Relaxed structures from a DFT study of In on Si's site at the Si core of the basal 30° Shockley partial in SiC (P63mc)

They can include metastable forms and reference structures, such as a clean host or a free molecule. Learned potentials proposed many of the starting structures, and made any amorphous part.

The defect in the perfect supercell (C448InSi447, charge +2, net moment 1 μB), relaxed in r2SCAN:
896
Lattice="18.6574 -20.1532 -1.5388 18.6574 20.1532 1.5388 0 0 12.3107" pbc="T T T"
Si 17.761 -17.581 0.009
C 17.756 -15.697 0.019
Si 15.984 -15.096 0.004
Si 21.33 -15.096 0.001
C 15.986 -13.213 0.001
C 21.326 -13.212 0.004
Si 14.211 -12.588 0
Si 19.546 -12.586 0
Si 24.877 -12.594 0
C 14.213 -10.696 0
C 19.546 -10.693 0.001
C 24.876 -10.7 0.001
Si 10.661 -10.077 0.001
Si 15.991 -10.072 0.001
Si 21.324 -10.072 0.002
Si 26.653 -10.077 0.001
C 10.662 -8.189 0
C 15.992 -8.185 0
C 21.323 -8.185 0.001
C 26.653 -8.189 0.001
Si 7.11 -7.562 0
Si 12.439 -7.556 0.001
Si 17.769 -7.554 0.001
Si 23.1 -7.555 0.001
Si 28.429 -7.559 0.001
C 7.112 -5.667 -0.001
C 12.439 -5.663 0
C 17.769 -5.661 0
C 23.099 -5.662 0.001
C 28.429 -5.665 0.001
Si 5.335 -5.046 -0.002
Si 10.663 -5.04 -0.001
Si 15.992 -5.037 -0.001
Si 21.322 -5.037 0
Si 26.651 -5.039 0
Si 31.981 -5.044 0.001
C 5.338 -3.156 -0.001
C 10.664 -3.152 -0.001
C 26.651 -3.151 0.001
C 31.98 -3.154 0.002
C 15.993 -3.15 0
C 21.322 -3.15 0
Si 3.559 -2.532 -0.003
Si 8.888 -2.521 -0.002
Si 14.216 -2.519 -0.001
Si 19.545 -2.518 0
Si 24.874 -2.519 0
Si 30.201 -2.521 0.001
C 35.306 -0.714 0.007
C 3.56 -0.634 -0.003
C 8.89 -0.626 -0.001
C 14.216 -0.625 0
C 19.545 -0.625 0
C 24.873 -0.625 0.001
C 30.196 -0.627 0.002
Si 10.666 -0.001 -0.001
Si 15.993 -0.001 0
Si 21.322 -0.001 0.001
Si 26.649 -0.001 0.002
Si 31.971 -0.001 0.003
C 18.655 -18.26 1.537
Si 20.435 -17.628 1.537
C 15.099 -15.736 1.541
C 20.433 -15.732 1.536
Si 18.656 -15.095 1.544
C 13.325 -13.224 1.54
C 18.66 -13.212 1.543
C 23.989 -13.224 1.54
Si 16.88 -12.587 1.539
Si 22.213 -12.587 1.541
C 11.549 -10.701 1.539
C 16.88 -10.695 1.54
C 22.212 -10.695 1.541
Si 13.326 -10.074 1.54
Si 18.658 -10.072 1.541
Si 23.989 -10.074 1.54
C 7.997 -8.191 1.539
C 13.326 -8.187 1.539
C 18.657 -8.185 1.539
C 23.988 -8.187 1.539
C 29.317 -8.191 1.54
Si 9.774 -7.559 1.539
Si 15.104 -7.555 1.54
Si 20.434 -7.554 1.54
Si 25.765 -7.557 1.54
C 9.775 -5.664 1.538
C 15.104 -5.661 1.539
C 20.434 -5.661 1.539
C 25.764 -5.663 1.54
C 31.093 -5.667 1.54
Si 7.999 -5.042 1.537
Si 13.327 -5.038 1.538
Si 18.657 -5.037 1.538
Si 23.987 -5.038 1.539
Si 29.316 -5.041 1.54
C 8.001 -3.153 1.538
C 13.328 -3.151 1.538
C 23.987 -3.15 1.54
C 29.315 -3.152 1.541
C 18.657 -3.149 1.539
Si 6.225 -2.522 1.537
Si 11.552 -2.52 1.537
Si 16.881 -2.518 1.538
Si 22.21 -2.519 1.539
Si 27.538 -2.52 1.54
Si 32.861 -2.525 1.546
C 6.227 -0.627 1.537
C 11.553 -0.626 1.538
C 16.881 -0.625 1.539
C 22.21 -0.625 1.539
C 27.536 -0.626 1.541
Si 8.004 0 1.537
Si 13.329 -0.001 1.539
Si 18.657 -0.001 1.54
Si 23.986 -0.001 1.54
Si 29.311 -0.001 1.543
C 2.667 1.892 1.536
C 7.999 1.887 1.537
C 13.328 1.887 1.538
C 18.657 1.887 1.539
C 23.987 1.887 1.539
C 29.315 1.887 1.54
C 34.647 1.89 1.54
Si 4.447 2.524 1.539
Si 9.777 2.52 1.538
Si 15.105 2.518 1.539
Si 20.434 2.518 1.54
Si 25.763 2.519 1.54
Si 31.092 2.52 1.541
C 4.447 4.418 1.54
C 9.774 4.413 1.538
C 15.104 4.412 1.539
C 20.434 4.412 1.539
C 25.764 4.412 1.539
C 31.094 4.414 1.54
Si 7.997 5.039 1.538
Si 13.327 5.036 1.538
Si 18.657 5.035 1.538
Si 23.987 5.036 1.539
Si 29.317 5.038 1.539
C 7.997 6.926 1.539
C 13.326 6.924 1.539
C 18.657 6.923 1.539
C 23.988 6.924 1.539
C 29.318 6.926 1.54
Si 11.549 7.556 1.538
Si 16.88 7.553 1.538
Si 22.211 7.554 1.539
Si 27.541 7.557 1.539
C 11.549 9.449 1.54
C 16.88 9.447 1.54
C 22.212 9.447 1.539
C 27.542 9.45 1.539
Si 13.326 10.072 1.54
Si 18.658 10.069 1.54
Si 23.99 10.07 1.54
C 13.324 11.959 1.54
C 18.657 11.957 1.539
C 23.991 11.957 1.538
Si 15.101 12.587 1.54
Si 20.434 12.587 1.539
C 15.1 14.48 1.54
C 20.435 14.482 1.538
Si 18.656 15.111 1.538
C 18.656 17.017 1.537
Si 16.835 17.605 1.542
Si 18.652 -20.15 1.571
C 32.83 -0.629 1.561
Si 2.703 0.002 1.554
Si 34.604 -0.004 1.553
C 1.008 -0.716 1.743
Si 17.766 -17.627 3.078
C 17.768 -15.734 3.08
Si 15.99 -15.111 3.078
Si 21.323 -15.111 3.076
C 15.992 -13.223 3.078
C 21.324 -13.223 3.078
Si 14.214 -12.593 3.078
Si 19.548 -12.586 3.079
Si 24.878 -12.594 3.077
C 14.215 -10.699 3.078
C 19.547 -10.694 3.079
C 24.877 -10.7 3.078
Si 10.662 -10.077 3.079
Si 15.992 -10.073 3.079
Si 21.324 -10.072 3.08
Si 26.654 -10.077 3.079
C 10.662 -8.189 3.078
C 15.992 -8.186 3.078
C 21.323 -8.185 3.078
C 26.652 -8.189 3.078
Si 7.11 -7.561 3.078
Si 12.439 -7.557 3.078
Si 17.769 -7.554 3.079
Si 23.1 -7.555 3.079
Si 28.429 -7.559 3.079
C 7.111 -5.667 3.077
C 12.439 -5.663 3.077
C 17.769 -5.661 3.078
C 23.099 -5.662 3.078
C 28.428 -5.665 3.079
Si 5.334 -5.045 3.076
Si 10.663 -5.04 3.076
Si 15.992 -5.037 3.077
Si 21.322 -5.037 3.077
Si 26.651 -5.04 3.078
Si 31.979 -5.046 3.08
C 5.339 -3.156 3.077
C 10.664 -3.151 3.077
C 26.651 -3.151 3.079
C 31.976 -3.157 3.084
C 15.993 -3.15 3.078
C 21.322 -3.15 3.078
Si 3.563 -2.527 3.079
Si 8.888 -2.521 3.076
Si 14.216 -2.519 3.076
Si 19.545 -2.518 3.077
Si 24.874 -2.519 3.078
Si 30.199 -2.522 3.081
C 3.588 -0.63 3.095
C 8.889 -0.626 3.076
C 14.217 -0.625 3.077
C 19.545 -0.625 3.078
C 24.873 -0.625 3.079
C 30.191 -0.627 3.085
C 35.532 -0.634 3.079
Si 5.355 0.003 3.081
Si 10.667 -0.001 3.077
Si 15.994 -0.001 3.078
Si 21.322 -0.001 3.079
Si 26.649 -0.001 3.08
Si 31.962 0.002 3.093
C 5.337 1.889 3.077
C 10.663 1.887 3.077
C 15.993 1.887 3.077
C 21.322 1.887 3.078
C 26.651 1.887 3.079
C 31.978 1.889 3.082
Si 7.114 2.522 3.077
Si 12.441 2.519 3.078
Si 17.77 2.518 3.078
Si 23.098 2.518 3.079
Si 28.427 2.52 3.08
Si 33.756 2.523 3.079
C 7.111 4.415 3.078
C 12.439 4.412 3.077
C 17.769 4.411 3.078
C 23.099 4.412 3.078
C 28.429 4.413 3.078
Si 5.333 5.041 3.078
Si 10.662 5.037 3.077
Si 15.992 5.036 3.077
Si 21.322 5.035 3.077
Si 26.652 5.037 3.078
Si 31.98 5.041 3.079
C 10.662 6.925 3.078
C 15.992 6.923 3.078
C 21.323 6.923 3.078
C 26.653 6.925 3.078
Si 8.885 7.558 3.077
Si 14.215 7.554 3.077
Si 19.546 7.553 3.077
Si 24.876 7.555 3.078
Si 30.205 7.559 3.078
C 14.214 9.448 3.078
C 19.546 9.447 3.078
C 24.877 9.448 3.078
C 8.884 9.451 3.078
Si 10.661 10.074 3.079
Si 15.992 10.07 3.079
Si 21.324 10.07 3.079
Si 26.654 10.074 3.079
C 15.991 11.958 3.079
C 21.324 11.958 3.077
Si 12.437 12.591 3.079
Si 17.769 12.587 3.078
Si 23.104 12.586 3.078
C 17.767 14.482 3.077
C 23.107 14.479 3.076
Si 15.985 15.096 3.084
Si 21.33 15.095 3.076
C 15.978 16.975 3.093
C 21.341 16.976 3.078
Si 19.566 17.598 3.111
C 18.655 -18.262 4.616
Si 20.435 -17.632 4.616
C 15.102 -15.738 4.617
C 20.434 -15.738 4.616
Si 18.657 -15.11 4.616
C 13.326 -13.225 4.617
C 18.659 -13.222 4.617
C 23.989 -13.226 4.616
Si 16.881 -12.591 4.616
Si 22.213 -12.592 4.616
C 11.55 -10.701 4.617
C 16.881 -10.698 4.617
C 22.212 -10.698 4.617
Si 13.327 -10.076 4.617
Si 18.658 -10.071 4.618
Si 23.989 -10.075 4.617
C 7.997 -8.191 4.616
C 13.327 -8.188 4.616
C 18.657 -8.184 4.617
C 23.988 -8.187 4.617
C 29.317 -8.191 4.617
Si 9.774 -7.559 4.617
Si 15.104 -7.555 4.617
Si 20.434 -7.554 4.617
Si 25.764 -7.557 4.618
C 9.775 -5.664 4.616
C 15.104 -5.662 4.616
C 20.434 -5.66 4.617
C 25.763 -5.663 4.617
C 31.091 -5.668 4.619
Si 7.999 -5.042 4.615
Si 13.327 -5.038 4.615
Si 18.657 -5.037 4.616
Si 23.986 -5.038 4.616
Si 29.315 -5.042 4.618
C 8.001 -3.153 4.616
C 13.329 -3.151 4.616
C 23.986 -3.15 4.617
C 29.313 -3.153 4.62
C 18.657 -3.149 4.617
Si 6.226 -2.522 4.616
Si 11.552 -2.52 4.615
Si 16.881 -2.518 4.616
Si 22.209 -2.519 4.616
Si 27.537 -2.52 4.618
Si 32.866 -2.523 4.619
C 0.892 -0.631 4.642
C 6.233 -0.628 4.619
C 11.553 -0.626 4.615
C 16.881 -0.625 4.616
C 22.209 -0.625 4.617
C 27.534 -0.626 4.62
C 32.865 -0.627 4.621
Si 2.672 0.001 4.618
Si 8.008 0 4.617
Si 13.33 -0.001 4.616
Si 18.657 -0.001 4.617
Si 23.985 -0.001 4.618
Si 29.309 0 4.623
Si 34.641 -0.001 4.62
C 2.666 1.888 4.614
C 8 1.888 4.615
C 13.328 1.887 4.616
C 18.657 1.887 4.617
C 23.986 1.887 4.617
C 29.315 1.888 4.619
C 34.647 1.888 4.617
Si 4.446 2.521 4.616
Si 9.777 2.52 4.616
Si 15.105 2.518 4.617
Si 20.434 2.518 4.617
Si 25.762 2.519 4.618
Si 31.091 2.523 4.62
C 4.443 4.415 4.615
C 9.775 4.413 4.616
C 15.104 4.412 4.616
C 20.434 4.412 4.617
C 25.764 4.413 4.617
C 31.092 4.415 4.618
Si 7.998 5.039 4.616
Si 13.327 5.036 4.615
Si 18.657 5.035 4.616
Si 23.987 5.036 4.616
Si 29.316 5.039 4.617
C 7.997 6.926 4.617
C 13.326 6.924 4.617
C 18.657 6.923 4.617
C 23.988 6.924 4.617
C 29.318 6.926 4.617
Si 11.55 7.556 4.616
Si 16.88 7.553 4.616
Si 22.211 7.554 4.616
Si 27.541 7.557 4.617
C 11.549 9.449 4.617
C 16.88 9.447 4.617
C 22.212 9.448 4.617
C 27.542 9.451 4.617
Si 13.326 10.071 4.618
Si 18.658 10.069 4.618
Si 23.989 10.072 4.618
C 13.324 11.959 4.618
C 18.657 11.958 4.617
C 23.99 11.959 4.617
Si 15.101 12.586 4.62
Si 20.435 12.587 4.618
C 15.098 14.477 4.622
C 20.435 14.48 4.617
Si 18.653 15.094 4.621
C 18.649 16.975 4.63
Si 16.875 17.62 4.619
Si 17.767 -17.628 6.157
C 17.768 -15.734 6.154
Si 15.99 -15.111 6.155
Si 21.323 -15.111 6.154
C 15.992 -13.223 6.156
C 21.324 -13.223 6.154
Si 14.214 -12.593 6.155
Si 19.548 -12.587 6.153
Si 24.878 -12.594 6.154
C 14.215 -10.699 6.156
C 19.547 -10.694 6.155
C 24.877 -10.7 6.155
Si 10.662 -10.077 6.156
Si 15.992 -10.073 6.156
Si 21.324 -10.072 6.155
Si 26.654 -10.077 6.156
C 10.662 -8.189 6.155
C 15.992 -8.186 6.155
C 21.323 -8.185 6.155
C 26.652 -8.189 6.156
Si 7.109 -7.56 6.155
Si 12.439 -7.557 6.156
Si 17.769 -7.554 6.156
Si 23.1 -7.555 6.156
Si 28.429 -7.56 6.157
C 7.109 -5.665 6.154
C 12.44 -5.663 6.155
C 17.769 -5.661 6.155
C 23.099 -5.662 6.156
C 28.427 -5.665 6.157
Si 5.332 -5.043 6.154
Si 10.663 -5.04 6.154
Si 15.992 -5.037 6.155
Si 21.322 -5.037 6.155
Si 26.651 -5.04 6.156
Si 31.98 -5.044 6.156
C 5.334 -3.153 6.154
C 10.665 -3.152 6.154
C 26.65 -3.152 6.157
C 31.979 -3.155 6.157
C 15.993 -3.15 6.155
C 21.322 -3.15 6.156
Si 3.558 -2.523 6.154
Si 8.89 -2.521 6.153
Si 14.216 -2.519 6.154
Si 19.545 -2.518 6.155
Si 24.873 -2.519 6.156
Si 30.202 -2.521 6.157
C 3.563 -0.628 6.153
C 8.894 -0.627 6.153
C 14.217 -0.625 6.155
C 19.545 -0.625 6.156
C 24.872 -0.626 6.156
C 30.201 -0.626 6.157
C 35.532 -0.628 6.157
Si 5.341 0 6.154
Si 10.669 0 6.155
Si 15.994 -0.001 6.156
Si 21.322 -0.001 6.156
Si 26.647 0 6.157
Si 31.978 -0.001 6.158
Si 37.304 0.006 6.156
C 5.334 1.887 6.154
C 10.665 1.887 6.154
C 15.992 1.887 6.155
C 21.322 1.887 6.156
C 26.65 1.887 6.156
C 31.981 1.888 6.157
Si 7.112 2.52 6.155
Si 12.441 2.519 6.155
Si 17.77 2.518 6.156
Si 23.098 2.518 6.157
Si 28.426 2.521 6.157
Si 33.758 2.521 6.157
C 7.109 4.414 6.154
C 12.439 4.412 6.155
C 17.769 4.411 6.155
C 23.099 4.412 6.156
C 28.428 4.414 6.156
Si 5.332 5.04 6.154
Si 10.663 5.037 6.154
Si 15.992 5.035 6.155
Si 21.322 5.035 6.155
Si 26.651 5.037 6.155
Si 31.982 5.041 6.155
C 10.662 6.925 6.155
C 15.992 6.923 6.156
C 21.323 6.923 6.156
C 26.653 6.925 6.156
Si 8.885 7.558 6.155
Si 14.214 7.554 6.155
Si 19.546 7.553 6.155
Si 24.876 7.555 6.155
Si 30.206 7.558 6.155
C 14.214 9.447 6.156
C 19.546 9.447 6.156
C 24.877 9.449 6.156
C 8.884 9.451 6.156
Si 10.661 10.074 6.157
Si 15.992 10.069 6.157
Si 21.324 10.071 6.157
Si 26.654 10.074 6.156
C 15.99 11.955 6.157
C 21.324 11.959 6.156
Si 12.436 12.591 6.157
Si 17.767 12.584 6.158
Si 23.101 12.591 6.156
C 17.764 14.476 6.159
C 23.101 14.486 6.154
Si 15.987 15.105 6.157
Si 21.323 15.107 6.154
C 15.987 16.995 6.159
C 21.324 16.999 6.154
Si 19.545 17.625 6.159
C 18.657 -18.262 7.697
Si 20.435 -17.628 7.695
C 15.099 -15.736 7.693
C 20.434 -15.732 7.695
Si 18.656 -15.096 7.687
C 13.325 -13.225 7.695
C 18.66 -13.213 7.69
C 23.989 -13.225 7.693
Si 16.88 -12.588 7.693
Si 22.213 -12.587 7.691
C 11.549 -10.701 7.694
C 16.88 -10.695 7.694
C 22.212 -10.695 7.693
Si 13.326 -10.075 7.695
Si 18.658 -10.072 7.695
Si 23.989 -10.074 7.695
C 7.997 -8.191 7.693
C 13.327 -8.187 7.694
C 18.657 -8.185 7.694
C 23.988 -8.187 7.694
C 29.317 -8.191 7.695
Si 9.774 -7.559 7.694
Si 15.104 -7.555 7.694
Si 20.434 -7.554 7.695
Si 25.765 -7.557 7.696
C 9.775 -5.665 7.693
C 15.104 -5.662 7.694
C 20.434 -5.661 7.694
C 25.763 -5.663 7.695
C 31.092 -5.668 7.695
Si 7.999 -5.042 7.692
Si 13.327 -5.038 7.693
Si 18.657 -5.037 7.694
Si 23.986 -5.038 7.694
Si 29.315 -5.042 7.694
C 8.002 -3.153 7.692
C 13.329 -3.151 7.694
C 23.986 -3.15 7.695
C 29.314 -3.153 7.695
C 18.657 -3.149 7.694
Si 6.226 -2.522 7.69
Si 11.552 -2.52 7.693
Si 16.881 -2.518 7.694
Si 22.209 -2.519 7.694
Si 27.537 -2.52 7.694
Si 32.867 -2.523 7.695
C 0.893 -0.631 7.665
C 6.236 -0.628 7.686
C 11.553 -0.626 7.694
C 16.881 -0.625 7.694
C 22.209 -0.625 7.695
C 27.535 -0.626 7.694
C 32.866 -0.627 7.695
Si 2.673 0 7.69
Si 8.009 0 7.691
Si 13.33 -0.001 7.694
Si 18.657 -0.001 7.695
Si 23.985 -0.001 7.696
Si 29.309 0 7.693
Si 34.643 -0.001 7.697
C 2.667 1.888 7.693
C 8.001 1.888 7.692
C 13.328 1.887 7.694
C 18.657 1.887 7.694
C 23.986 1.887 7.695
C 29.315 1.888 7.694
C 34.647 1.888 7.696
Si 4.446 2.521 7.693
Si 9.777 2.52 7.694
Si 15.105 2.518 7.695
Si 20.434 2.518 7.695
Si 25.762 2.519 7.696
Si 31.091 2.522 7.695
C 4.443 4.415 7.693
C 9.775 4.413 7.693
C 15.104 4.412 7.694
C 20.434 4.411 7.694
C 25.764 4.413 7.695
C 31.093 4.415 7.694
Si 7.998 5.039 7.692
Si 13.327 5.036 7.693
Si 18.657 5.035 7.694
Si 23.986 5.036 7.694
Si 29.316 5.039 7.694
C 7.997 6.926 7.694
C 13.326 6.923 7.695
C 18.657 6.923 7.694
C 23.988 6.924 7.694
C 29.318 6.926 7.695
Si 11.55 7.556 7.694
Si 16.88 7.553 7.694
Si 22.211 7.554 7.694
Si 27.541 7.557 7.694
C 11.549 9.449 7.695
C 16.881 9.446 7.695
C 22.212 9.448 7.694
C 27.542 9.451 7.694
Si 13.326 10.071 7.696
Si 18.658 10.069 7.695
Si 23.989 10.072 7.695
C 13.325 11.96 7.695
C 18.658 11.956 7.694
C 23.989 11.961 7.694
Si 15.101 12.588 7.696
Si 20.435 12.589 7.695
C 15.099 14.483 7.695
C 20.434 14.485 7.693
Si 18.654 15.103 7.694
C 18.654 16.993 7.694
Si 16.877 17.628 7.695
Si 17.762 -17.582 9.226
C 17.757 -15.698 9.214
Si 15.985 -15.097 9.229
Si 21.33 -15.096 9.229
C 15.987 -13.213 9.233
C 21.326 -13.213 9.229
Si 14.211 -12.588 9.233
Si 19.546 -12.586 9.232
Si 24.877 -12.594 9.232
C 14.213 -10.696 9.233
C 19.546 -10.694 9.233
C 24.876 -10.7 9.233
Si 10.661 -10.077 9.234
Si 15.991 -10.072 9.234
Si 21.324 -10.072 9.233
Si 26.653 -10.077 9.234
C 10.662 -8.189 9.232
C 15.992 -8.185 9.233
C 21.323 -8.185 9.233
C 26.652 -8.189 9.234
Si 7.11 -7.561 9.233
Si 12.439 -7.557 9.233
Si 17.769 -7.554 9.234
Si 23.1 -7.555 9.234
Si 28.429 -7.559 9.235
C 7.111 -5.667 9.231
C 12.439 -5.663 9.232
C 17.769 -5.661 9.233
C 23.099 -5.662 9.234
C 28.428 -5.665 9.234
Si 5.335 -5.045 9.231
Si 10.663 -5.04 9.231
Si 15.992 -5.037 9.232
Si 21.322 -5.037 9.233
Si 26.651 -5.039 9.233
Si 31.98 -5.045 9.232
C 5.34 -3.157 9.23
C 10.664 -3.152 9.232
C 26.651 -3.151 9.234
C 31.977 -3.157 9.231
C 15.993 -3.15 9.233
C 21.322 -3.15 9.234
Si 3.565 -2.525 9.228
Si 8.888 -2.52 9.231
Si 14.216 -2.519 9.232
Si 19.545 -2.518 9.233
Si 24.874 -2.519 9.233
Si 30.2 -2.522 9.232
C 3.595 -0.629 9.21
C 8.89 -0.626 9.231
C 14.217 -0.625 9.233
C 19.545 -0.625 9.233
C 24.873 -0.625 9.234
C 30.192 -0.627 9.23
C 35.536 -0.633 9.236
Si 0.004 -0.001 9.202
Si 5.356 0.002 9.224
Si 10.667 -0.001 9.233
Si 15.994 -0.001 9.233
Si 21.322 -0.001 9.234
Si 26.649 -0.001 9.235
Si 31.964 0.002 9.223
C 5.338 1.889 9.23
C 10.664 1.887 9.232
C 15.993 1.887 9.233
C 21.322 1.887 9.233
C 26.651 1.887 9.234
C 31.979 1.889 9.232
Si 7.114 2.522 9.232
Si 12.441 2.519 9.233
Si 17.77 2.518 9.234
Si 23.098 2.518 9.234
Si 28.427 2.52 9.235
Si 33.757 2.523 9.235
C 7.111 4.415 9.231
C 12.439 4.412 9.233
C 17.769 4.411 9.233
C 23.099 4.412 9.233
C 28.429 4.413 9.234
Si 5.333 5.041 9.23
Si 10.662 5.037 9.232
Si 15.992 5.035 9.232
Si 21.322 5.035 9.233
Si 26.652 5.037 9.233
Si 31.98 5.041 9.232
C 10.662 6.925 9.233
C 15.992 6.923 9.233
C 21.323 6.923 9.233
C 26.653 6.925 9.233
Si 8.885 7.557 9.232
Si 14.214 7.554 9.233
Si 19.546 7.553 9.233
Si 24.876 7.555 9.232
Si 30.206 7.559 9.233
C 14.214 9.447 9.234
C 19.547 9.447 9.234
C 24.877 9.449 9.233
C 8.884 9.451 9.233
Si 10.661 10.074 9.234
Si 15.992 10.069 9.234
Si 21.324 10.071 9.234
Si 26.654 10.074 9.234
C 15.99 11.956 9.233
C 21.324 11.959 9.232
Si 12.436 12.591 9.234
Si 17.767 12.584 9.232
Si 23.101 12.591 9.233
C 17.764 14.476 9.23
C 23.101 14.486 9.232
Si 15.988 15.106 9.232
Si 21.323 15.108 9.232
C 15.987 16.996 9.233
C 21.325 16.999 9.232
Si 19.546 17.626 9.228
C 1.01 -0.714 10.577
Si 2.701 -0.003 10.743
In 18.648 -20.132 10.762
C 18.66 -18.025 10.775
Si 20.447 -17.581 10.77
C 15.104 -15.732 10.772
C 20.458 -15.697 10.771
Si 18.658 -15.106 10.771
C 13.325 -13.224 10.773
C 18.658 -13.216 10.772
C 23.989 -13.224 10.772
Si 16.879 -12.586 10.772
Si 22.212 -12.588 10.771
C 11.549 -10.7 10.772
C 16.88 -10.694 10.772
C 22.212 -10.695 10.772
Si 13.325 -10.073 10.773
Si 18.658 -10.071 10.773
Si 23.989 -10.074 10.773
C 7.998 -8.191 10.771
C 13.326 -8.186 10.772
C 18.657 -8.184 10.772
C 23.988 -8.187 10.772
C 29.317 -8.191 10.773
Si 9.775 -7.559 10.772
Si 15.104 -7.555 10.772
Si 20.434 -7.554 10.773
Si 25.765 -7.557 10.773
C 9.775 -5.665 10.771
C 15.104 -5.661 10.772
C 20.434 -5.661 10.772
C 25.764 -5.663 10.773
C 31.093 -5.667 10.773
Si 7.999 -5.042 10.77
Si 13.327 -5.038 10.771
Si 18.657 -5.037 10.771
Si 23.987 -5.038 10.772
Si 29.316 -5.041 10.772
C 8.001 -3.153 10.77
C 13.328 -3.151 10.771
C 23.987 -3.15 10.773
C 29.315 -3.152 10.773
C 18.657 -3.15 10.772
Si 6.225 -2.522 10.769
Si 11.552 -2.52 10.771
Si 16.881 -2.518 10.771
Si 22.21 -2.519 10.772
Si 27.538 -2.52 10.773
Si 32.862 -2.525 10.769
C 6.228 -0.627 10.769
C 11.553 -0.626 10.771
C 16.881 -0.625 10.772
C 22.21 -0.625 10.773
C 27.536 -0.626 10.773
C 32.833 -0.629 10.756
Si 8.004 -0.001 10.771
Si 13.329 -0.001 10.772
Si 18.657 -0.001 10.773
Si 23.986 -0.001 10.773
Si 29.311 -0.001 10.773
Si 34.609 -0.004 10.762
C 2.667 1.891 10.771
C 7.999 1.887 10.77
C 13.328 1.887 10.771
C 18.657 1.887 10.772
C 23.986 1.887 10.773
C 29.316 1.887 10.773
C 34.649 1.89 10.774
Si 4.446 2.523 10.769
Si 9.777 2.52 10.772
Si 15.105 2.518 10.772
Si 20.434 2.518 10.773
Si 25.763 2.519 10.773
Si 31.092 2.52 10.774
C 4.447 4.417 10.769
C 9.774 4.413 10.771
C 15.104 4.412 10.772
C 20.434 4.412 10.772
C 25.764 4.412 10.772
C 31.094 4.414 10.773
Si 7.997 5.039 10.77
Si 13.327 5.036 10.771
Si 18.657 5.035 10.771
Si 23.987 5.036 10.772
Si 29.317 5.038 10.772
C 7.997 6.926 10.772
C 13.326 6.924 10.772
C 18.657 6.923 10.772
C 23.988 6.924 10.772
C 29.318 6.926 10.772
Si 11.549 7.556 10.771
Si 16.88 7.553 10.772
Si 22.211 7.554 10.771
Si 27.541 7.557 10.772
C 11.549 9.449 10.773
C 16.88 9.447 10.773
C 22.212 9.448 10.772
C 27.542 9.45 10.772
Si 13.326 10.071 10.773
Si 18.658 10.069 10.773
Si 23.989 10.071 10.772
C 13.324 11.959 10.773
C 18.657 11.958 10.772
C 23.99 11.959 10.77
Si 15.101 12.586 10.771
Si 20.436 12.587 10.771
C 15.098 14.478 10.768
C 20.435 14.48 10.77
Si 18.654 15.095 10.766
C 18.651 16.975 10.758
Si 16.878 17.622 10.773
Si 5.34 -0.001 12.308
C 5.333 1.888 12.309
C 10.664 1.887 12.31
C 15.992 1.887 12.31
C 21.322 1.887 12.311
C 26.651 1.887 12.312
C 31.981 1.888 12.312
Si 7.111 2.52 12.31
Si 12.441 2.519 12.311
Si 17.769 2.518 12.311
Si 23.099 2.518 12.312
Si 28.427 2.519 12.312
Si 33.759 2.525 12.313
C 7.11 4.414 12.31
C 12.439 4.412 12.31
C 17.769 4.411 12.311
C 23.099 4.412 12.311
C 28.429 4.413 12.311
Si 5.333 5.041 12.309
Si 10.662 5.037 12.31
Si 15.992 5.036 12.31
Si 21.322 5.035 12.31
Si 26.652 5.037 12.311
Si 31.983 5.041 12.311
C 10.661 6.925 12.311
C 15.992 6.923 12.311
C 21.323 6.923 12.311
C 26.653 6.925 12.311
Si 8.884 7.558 12.31
Si 14.215 7.554 12.31
Si 19.546 7.553 12.31
Si 24.876 7.555 12.31
Si 30.205 7.559 12.311
C 14.214 9.448 12.311
C 19.546 9.447 12.311
C 24.877 9.448 12.31
C 8.884 9.451 12.311
Si 10.661 10.074 12.312
Si 15.992 10.07 12.312
Si 21.324 10.07 12.312
Si 26.654 10.073 12.311
C 15.991 11.958 12.311
C 21.324 11.958 12.31
Si 12.437 12.591 12.312
Si 17.769 12.587 12.312
Si 23.104 12.587 12.311
C 17.767 14.482 12.31
C 23.107 14.478 12.309
Si 15.986 15.096 12.306
Si 21.331 15.096 12.308
C 15.979 16.976 12.3
C 21.343 16.975 12.307
Si 19.57 17.604 12.275
